Relaxed structures from a DFT study of the etch step (*N)3Si(NH2) + HF(g) + NH3(g) → (*N)2SiF(NH2) + *NH + NH3(g) (HF breaking the Si-N back bond, with NH3 as the proton's relay) on amorphous Si3N4 with 4.3 NH2 and 4.3 NH per nm²

They can include metastable forms, forms that only their symmetry keeps from distorting, and reference structures, such as a clean host or a free molecule. Many lattices were held, and may come from another functional. Learned potentials proposed many of the starting structures, and made any amorphous part.

A slab (1 F, 29 H, 46 N and 31 Si atoms), relaxed in r2SCAN+rVV10 with the first 39 atoms held:
107
Lattice="10.7284 0 0 0.5929 10.8538 0 0 0 25" pbc="T T F"
H 2.188 4.547 6
H 5.754 2.33 6.18
H 10.494 4.261 6.169
H 3.997 7.335 6.398
H 6.981 8.052 6.418
H 3.483 2.948 6.589
H 6.258 10.457 6.727
H 5.228 4.859 6.786
Si 1.007 4.577 6.898
H 1.956 8.568 7.009
H 10.335 1.802 7.179
N 3.734 6.919 7.282
Si 5.192 1.868 7.478
N 3.711 2.662 7.536
N 8.811 6.255 7.483
H 2.967 10.382 7.474
N 5.474 0.144 7.553
H 8.732 0.884 7.606
H 11.187 8.916 7.608
N 0.959 6.191 7.706
Si 7.428 7.49 7.714
N 8.138 0.096 7.828
Si 4.791 5.75 7.882
Si 2.231 7.385 7.867
N 10.335 8.554 8.019
N 1.193 3.546 8.275
Si 10.277 6.88 8.401
N 3.258 10.443 8.433
Si 10.619 2.415 8.501
N 6.178 6.616 8.522
Si 6.697 0.455 8.707
N 6.376 2.136 8.839
Si 2.889 3.427 8.774
Si 9.291 9.658 8.783
Si 8.696 4.95 8.914
N 7.897 8.588 8.904
N 9.094 3.269 8.985
N 3.942 4.813 9.137
N 2.371 7.853 9.543
Si 2.255 0.786 9.637
N 0.537 1.143 9.567
Si 3.498 9.255 9.628
Si 7.466 3.05 9.83
N 9.81 5.966 9.785
N 7.273 4.753 9.869
N 3.049 2.269 10.01
N 4.998 8.625 9.993
Si 6.662 8.912 10.054
Si 6.444 6.209 10.21
N 9.664 10.427 10.305
N 7.119 10.533 10.347
Si 3.935 5.092 10.83
N 3.441 10.551 10.831
Si 10.499 0.282 10.875
Si 1.991 7.069 11.126
N 7.108 7.569 11.081
N 5.032 6.286 11.245
N 2.319 5.331 11.338
Si 10.075 5.782 11.44
N 7.696 2.564 11.468
Si 8.444 10.335 11.518
Si 3.691 2.444 11.599
N 4.679 3.783 11.564
Si 4.708 7.937 11.6
N 0.4 7.117 11.738
N 0.998 9.793 11.715
N 10.536 4.134 11.808
N 10.181 1.4 12.122
N 3.058 8.026 12.146
N 4.786 1.261 12.183
Si 9.338 2.876 12.245
Si 4.501 10.659 12.216
Si 1.442 4.19 12.431
N 8.987 8.885 12.45
Si 6.456 1.807 12.545
H 5.121 3.995 12.457
N 8.774 6.033 12.522
Si 10.679 8.617 12.474
N 5.403 9.237 12.512
Si 7.95 7.51 12.553
N 2.32 2.675 12.671
N 7.4 0.42 12.882
Si 2.211 9.419 12.895
H 10.209 0.956 13.031
H 8.658 5.352 13.265
H 5.742 9.05 13.453
N 3.225 10.723 13.456
H 7.884 10.717 13.718
Si 2.232 1.483 13.935
N 6.15 2.844 13.869
N 9.045 3.254 13.915
N 0.971 8.695 13.92
N 1.319 4.818 14.044
N 7.048 7.584 14.042
H 0.865 5.727 14.11
H 6.876 3.404 14.29
H 6.491 6.766 14.266
H 9.908 3.563 14.359
H 8.655 2.502 14.474
H 5.361 2.62 14.467
H 2.213 4.912 14.515
F 0.762 1.435 14.589
H 7.618 7.812 14.848
H 0.692 9.129 14.788
N 3.335 1.936 15.18
H 3.144 2.828 15.62
H 3.48 1.241 15.902

A slab (1 F, 29 H, 46 N and 31 Si atoms), relaxed in r2SCAN+rVV10 with the first 39 atoms held:
107
Lattice="10.7284 0 0 0.5929 10.8538 0 0 0 25" pbc="T T F"
H 2.188 4.547 6
H 5.754 2.33 6.18
H 10.494 4.261 6.169
H 3.997 7.335 6.398
H 6.981 8.052 6.418
H 3.483 2.948 6.589
H 6.258 10.457 6.727
H 5.228 4.859 6.786
Si 1.007 4.577 6.898
H 1.956 8.568 7.009
H 10.335 1.802 7.179
N 3.734 6.919 7.282
Si 5.192 1.868 7.478
N 3.711 2.662 7.536
N 8.811 6.255 7.483
H 2.967 10.382 7.474
N 5.474 0.144 7.553
H 8.732 0.884 7.606
H 11.187 8.916 7.608
N 0.959 6.191 7.706
Si 7.428 7.49 7.714
N 8.138 0.096 7.828
Si 4.791 5.75 7.882
Si 2.231 7.385 7.867
N 10.335 8.554 8.019
N 1.193 3.546 8.275
Si 10.277 6.88 8.401
N 3.258 10.443 8.433
Si 10.619 2.415 8.501
N 6.178 6.616 8.522
Si 6.697 0.455 8.707
N 6.376 2.136 8.839
Si 2.889 3.427 8.774
Si 9.291 9.658 8.783
Si 8.696 4.95 8.914
N 7.897 8.588 8.904
N 9.094 3.269 8.985
N 3.942 4.813 9.137
N 2.371 7.853 9.543
Si 2.252 0.785 9.637
N 0.534 1.143 9.57
Si 3.497 9.257 9.629
Si 7.466 3.05 9.828
N 9.813 5.961 9.787
N 7.272 4.753 9.867
N 3.052 2.265 10.003
N 4.997 8.626 9.994
Si 6.66 8.912 10.052
Si 6.444 6.209 10.21
N 9.664 10.423 10.307
N 7.118 10.532 10.346
Si 3.933 5.095 10.83
N 3.434 10.55 10.835
Si 10.497 0.28 10.878
Si 1.987 7.077 11.12
N 7.107 7.57 11.079
N 5.032 6.286 11.245
N 2.314 5.342 11.328
Si 10.079 5.777 11.446
N 7.695 2.563 11.464
Si 8.442 10.331 11.519
Si 3.679 2.44 11.596
N 4.661 3.784 11.575
Si 4.705 7.936 11.601
N 0.399 7.119 11.736
N 0.992 9.794 11.726
N 10.547 4.129 11.82
N 10.174 1.395 12.126
N 3.055 8.027 12.143
N 4.779 1.26 12.18
Si 9.341 2.876 12.235
Si 4.496 10.658 12.22
Si 1.473 4.211 12.434
Si 6.452 1.806 12.54
H 5.087 3.997 12.475
N 8.772 6.031 12.518
Si 10.676 8.612 12.478
N 8.984 8.882 12.454
N 5.399 9.236 12.515
N 2.288 2.653 12.643
Si 7.946 7.506 12.552
N 7.395 0.419 12.88
Si 2.209 9.416 12.899
H 10.178 0.944 13.031
H 8.653 5.353 13.263
H 5.741 9.053 13.456
N 3.22 10.721 13.466
H 7.865 10.713 13.713
Si 2.235 1.488 13.923
N 6.147 2.835 13.867
N 9.012 3.244 13.906
N 0.974 8.679 13.925
N 1.58 4.95 13.993
N 7.029 7.568 14.032
H 1.391 5.947 14.058
H 6.408 6.783 14.198
H 6.852 3.427 14.276
H 8.605 2.489 14.447
H 9.856 3.547 14.379
H 5.351 2.616 14.458
F 0.769 1.461 14.601
H 1.215 4.474 14.808
H 0.691 9.125 14.787
H 7.602 7.699 14.858
N 3.331 2.024 15.134
H 3.277 3.014 15.344
H 3.408 1.486 15.986

A slab (1 F, 29 H, 46 N and 31 Si atoms), relaxed in r2SCAN+rVV10 with the first 39 atoms held:
107
Lattice="10.7284 0 0 0.5929 10.8538 0 0 0 25" pbc="T T F"
H 2.188 4.547 6
H 5.754 2.33 6.18
H 10.494 4.261 6.169
H 3.997 7.335 6.398
H 6.981 8.052 6.418
H 3.483 2.948 6.589
H 6.258 10.457 6.727
H 5.228 4.859 6.786
Si 1.007 4.577 6.898
H 1.956 8.568 7.009
H 10.335 1.802 7.179
N 3.734 6.919 7.282
Si 5.192 1.868 7.478
N 3.711 2.662 7.536
N 8.811 6.255 7.483
H 2.967 10.382 7.474
N 5.474 0.144 7.553
H 8.732 0.884 7.606
H 11.187 8.916 7.608
N 0.959 6.191 7.706
Si 7.428 7.49 7.714
N 8.138 0.096 7.828
Si 4.791 5.75 7.882
Si 2.231 7.385 7.867
N 10.335 8.554 8.019
N 1.193 3.546 8.275
Si 10.277 6.88 8.401
N 3.258 10.443 8.433
Si 10.619 2.415 8.501
N 6.178 6.616 8.522
Si 6.697 0.455 8.707
N 6.376 2.136 8.839
Si 2.889 3.427 8.774
Si 9.291 9.658 8.783
Si 8.696 4.95 8.914
N 7.897 8.588 8.904
N 9.094 3.269 8.985
N 3.942 4.813 9.137
N 2.371 7.853 9.543
Si 2.254 0.786 9.641
N 0.537 1.152 9.581
Si 3.499 9.255 9.628
Si 7.458 3.052 9.835
N 9.807 5.968 9.782
N 7.271 4.754 9.863
N 3.053 2.271 10.01
N 4.999 8.622 9.997
Si 6.662 8.909 10.054
Si 6.446 6.208 10.209
N 9.668 10.426 10.306
N 7.12 10.53 10.344
Si 3.941 5.088 10.831
N 3.439 10.548 10.831
Si 10.492 0.299 10.89
Si 1.999 7.062 11.123
N 7.121 7.563 11.077
N 5.036 6.284 11.245
N 2.325 5.326 11.332
Si 10.087 5.776 11.428
N 7.666 2.586 11.483
Si 8.442 10.312 11.513
Si 3.694 2.442 11.599
N 4.685 3.785 11.589
Si 4.707 7.933 11.604
N 0.41 7.11 11.74
N 0.994 9.807 11.728
N 10.546 4.13 11.795
N 10.165 1.418 12.142
N 3.056 8.022 12.145
N 4.787 1.256 12.159
Si 4.502 10.656 12.214
Si 9.311 2.891 12.251
Si 1.446 4.185 12.427
N 9 8.876 12.449
H 5.108 4.029 12.482
N 8.759 6.008 12.494
Si 7.961 7.505 12.549
Si 10.689 8.612 12.471
N 5.403 9.232 12.512
Si 6.455 1.779 12.566
N 2.32 2.667 12.665
N 7.373 0.375 12.859
Si 2.213 9.415 12.896
H 10.077 0.941 13.032
H 8.899 5.526 13.372
H 5.736 9.053 13.455
N 3.225 10.718 13.457
H 8.077 10.802 13.764
Si 2.217 1.477 13.928
N 8.96 3.136 13.93
N 0.977 8.676 13.927
N 6.125 2.712 13.979
N 1.353 4.821 14.04
N 7.083 7.56 14.044
H 8.244 3.82 14.13
H 0.942 5.75 14.107
H 6.597 6.721 14.338
H 5.235 2.455 14.409
H 9.79 3.344 14.479
H 2.259 4.883 14.494
F 0.747 1.44 14.578
H 6.862 2.701 14.672
H 0.677 9.194 14.744
H 7.569 7.968 14.832
N 3.316 1.923 15.178
H 3.136 2.815 15.623
H 3.465 1.223 15.895

A slab (1 F, 29 H, 46 N and 31 Si atoms), relaxed in r2SCAN+rVV10 with the first 39 atoms held:
107
Lattice="10.7284 0 0 0.5929 10.8538 0 0 0 25" pbc="T T F"
H 2.188 4.547 6
H 5.754 2.33 6.18
H 10.494 4.261 6.169
H 3.997 7.335 6.398
H 6.981 8.052 6.418
H 3.483 2.948 6.589
H 6.258 10.457 6.727
H 5.228 4.859 6.786
Si 1.007 4.577 6.898
H 1.956 8.568 7.009
H 10.335 1.802 7.179
N 3.734 6.919 7.282
Si 5.192 1.868 7.478
N 3.711 2.662 7.536
N 8.811 6.255 7.483
H 2.967 10.382 7.474
N 5.474 0.144 7.553
H 8.732 0.884 7.606
H 11.187 8.916 7.608
N 0.959 6.191 7.706
Si 7.428 7.49 7.714
N 8.138 0.096 7.828
Si 4.791 5.75 7.882
Si 2.231 7.385 7.867
N 10.335 8.554 8.019
N 1.193 3.546 8.275
Si 10.277 6.88 8.401
N 3.258 10.443 8.433
Si 10.619 2.415 8.501
N 6.178 6.616 8.522
Si 6.697 0.455 8.707
N 6.376 2.136 8.839
Si 2.889 3.427 8.774
Si 9.291 9.658 8.783
Si 8.696 4.95 8.914
N 7.897 8.588 8.904
N 9.094 3.269 8.985
N 3.942 4.813 9.137
N 2.371 7.853 9.543
Si 2.239 0.78 9.643
N 0.524 1.156 9.607
Si 3.488 9.253 9.622
Si 7.469 3.04 9.812
N 9.799 5.962 9.781
N 7.271 4.739 9.866
N 3.045 2.255 10.011
N 4.983 8.604 9.956
Si 6.648 8.908 10.051
Si 6.446 6.19 10.202
N 7.1 10.533 10.336
N 9.655 10.507 10.345
Si 3.888 5.084 10.82
N 3.404 10.527 10.85
Si 10.473 0.373 10.973
Si 1.942 7.062 11.056
N 7.097 7.554 11.061
N 2.24 5.347 11.188
N 5.036 6.238 11.234
N 7.66 2.537 11.447
Si 10.034 5.836 11.452
Si 8.407 10.359 11.53
Si 4.71 7.892 11.553
Si 3.52 2.4 11.678
N 4.46 3.782 11.696
N 11.083 7.187 11.651
N 0.977 9.869 11.81
N 10.485 4.215 11.887
N 3.05 7.93 12.105
N 4.704 1.254 12.207
Si 4.507 10.608 12.203
N 10.243 1.535 12.269
Si 9.246 2.948 12.256
Si 1.44 4.313 12.396
N 8.956 8.915 12.439
N 5.46 9.195 12.418
Si 6.371 1.804 12.539
H 4.957 4.018 12.545
N 8.754 6.1 12.542
Si 10.65 8.644 12.461
N 2.072 2.641 12.617
Si 7.913 7.552 12.551
N 7.323 0.431 12.879
Si 2.218 9.283 12.866
H 8.568 5.376 13.227
H 5.785 9.012 13.368
N 3.301 10.473 13.441
Si 0.773 1.793 13.464
H 2.419 5.997 13.723
N 8.715 3.419 13.846
N 1.728 5.264 13.806
H 7.935 10.799 13.763
N 6.052 2.788 13.906
N 0.943 8.663 13.906
N 7.01 7.626 14.047
H 6.648 3.54 14.213
H 5.138 2.757 14.329
H 6.454 6.804 14.257
H 8.314 2.654 14.379
F 0.502 3.095 14.448
H 9.492 3.769 14.39
H 1.062 7.785 14.403
H 3.499 10.55 14.427
H 1.684 4.865 14.728
H 1.009 10.572 14.689
N 0.531 0.724 14.761
H 7.609 7.809 14.844
H 0.819 1.027 15.679
